Relaxed surfaces of CrFe3As4 (P-42m)

Miller indices refer to the conventional cell with roughly a = 5.4 Å, c = 5.4 Å. A slab's termination, or an adsorbate's site, needn't be the most stable one. Unless it was free, the lattice is the bulk crystal's, which may come from another functional.

A (001) slab (8 As, 2 Cr and 6 Fe atoms, net moment 13.5 μB), relaxed in RPBE:
16
Lattice="5.5241 0 0 0 5.5677 0 0 0 22.5714" pbc="T T F"
As 4.09 1.468 6.011
As 1.434 4.099 6.011
Cr 0 0 7.397
Fe 2.762 0 7.396
Fe 0 2.784 7.396
Fe 2.762 2.784 7.396
As 1.434 1.469 8.781
As 4.09 4.099 8.781
As 4.09 1.469 13.79
As 1.434 4.099 13.79
Cr 0 0 15.175
Fe 2.762 0 15.175
Fe 0 2.784 15.175
Fe 2.762 2.784 15.175
As 1.434 1.468 16.56
As 4.09 4.099 16.56

A (001) slab with CO2H added as an adsorbate (16 As, 1 C, 4 Cr, 12 Fe, 1 H and 2 O atoms, net moment 26.2 μB), relaxed in RPBE with the first 16 atoms held:
36
Lattice="5.5241 5.5677 0 -5.5241 5.5677 0 0 0 22.5714" pbc="T T F"
As -1.434 1.468 4.761
As 1.434 4.099 4.761
As -1.434 7.036 4.761
As 1.434 9.667 4.761
Cr 0 0 6.147
Fe -2.762 2.784 6.146
Fe 0 2.784 6.146
Fe 2.762 2.784 6.146
Fe -2.762 5.568 6.146
Cr 0 5.568 6.147
Fe 2.762 5.568 6.146
Fe 0 8.351 6.146
As 1.434 1.469 7.531
As -1.434 4.099 7.531
As 1.434 7.036 7.531
As -1.434 9.667 7.531
As -3.888 4.101 12.45
As 1.631 4.089 12.448
As -1.269 7.019 12.447
As -1.256 1.458 12.456
Fe 0.165 2.798 13.827
Cr -5.366 5.528 13.826
Fe -2.557 5.536 13.826
Cr 0.185 5.559 13.835
Fe 2.954 5.555 13.839
Fe 0.184 8.348 13.835
Fe -2.557 8.362 13.814
Fe -2.562 2.792 13.855
As -3.892 7.02 15.124
As -1.248 4.112 15.238
As 1.633 7.024 15.201
As -1.268 9.655 15.249
H -2.557 8.38 17.113
C -3.901 7.007 17.218
O -4.627 6.262 17.816
O -3.053 7.874 17.798

A (001) slab (16 As, 4 Cr and 12 Fe atoms, net moment 27.3 μB), relaxed in RPBE with the first 16 atoms held:
32
Lattice="5.5241 5.5677 0 -5.5241 5.5677 0 0 0 22.5714" pbc="T T F"
As -1.434 1.468 4.761
As 1.434 4.099 4.761
As -1.434 7.036 4.761
As 1.434 9.667 4.761
Cr 0 0 6.147
Fe -2.762 2.784 6.146
Fe 0 2.784 6.146
Fe 2.762 2.784 6.146
Fe -2.762 5.568 6.146
Cr 0 5.568 6.147
Fe 2.762 5.568 6.146
Fe 0 8.351 6.146
As 1.434 1.469 7.531
As -1.434 4.099 7.531
As 1.434 7.036 7.531
As -1.434 9.667 7.531
As -1.226 1.473 12.442
As -3.88 4.099 12.438
As 1.648 4.106 12.441
As -1.223 7.043 12.445
Fe -2.549 2.792 13.829
Fe 0.211 2.789 13.828
Cr -5.311 5.572 13.825
Fe -2.552 5.572 13.829
Cr 0.214 5.573 13.83
Fe 2.975 5.573 13.83
Fe -2.551 8.359 13.831
Fe 0.213 8.356 13.83
As -1.222 4.106 15.219
As -3.879 7.042 15.217
As 1.649 7.043 15.216
As -1.22 9.672 15.216

A (001) slab with CO2H added as an adsorbate (16 As, 1 C, 4 Cr, 12 Fe, 1 H and 2 O atoms, net moment 27.7 μB), relaxed in RPBE with the first 16 atoms held:
36
Lattice="5.5241 5.5677 0 -5.5241 5.5677 0 0 0 22.5714" pbc="T T F"
As -1.434 1.468 4.761
As 1.434 4.099 4.761
As -1.434 7.036 4.761
As 1.434 9.667 4.761
Cr 0 0 6.147
Fe -2.762 2.784 6.146
Fe 0 2.784 6.146
Fe 2.762 2.784 6.146
Fe -2.762 5.568 6.146
Cr 0 5.568 6.147
Fe 2.762 5.568 6.146
Fe 0 8.351 6.146
As 1.434 1.469 7.531
As -1.434 4.099 7.531
As 1.434 7.036 7.531
As -1.434 9.667 7.531
As 1.232 4.076 12.397
As -1.637 6.988 12.383
As 1.24 9.668 12.449
As 3.905 7.005 12.462
Fe 2.559 2.74 13.789
Fe -0.18 2.772 13.842
Fe 2.556 5.526 13.809
Fe -2.951 5.559 13.83
Cr -0.191 5.552 13.787
Fe -0.209 8.314 13.798
Fe 2.575 8.342 13.838
Cr 5.329 5.54 13.881
As 1.271 1.45 15.2
As 3.866 4.048 15.192
As -1.62 4.112 15.205
As 1.234 7.001 15.185
O -3.881 7.185 17.13
O -0.445 0.85 17.687
C 0.665 1.266 17.974
H 1.009 1.404 19.022
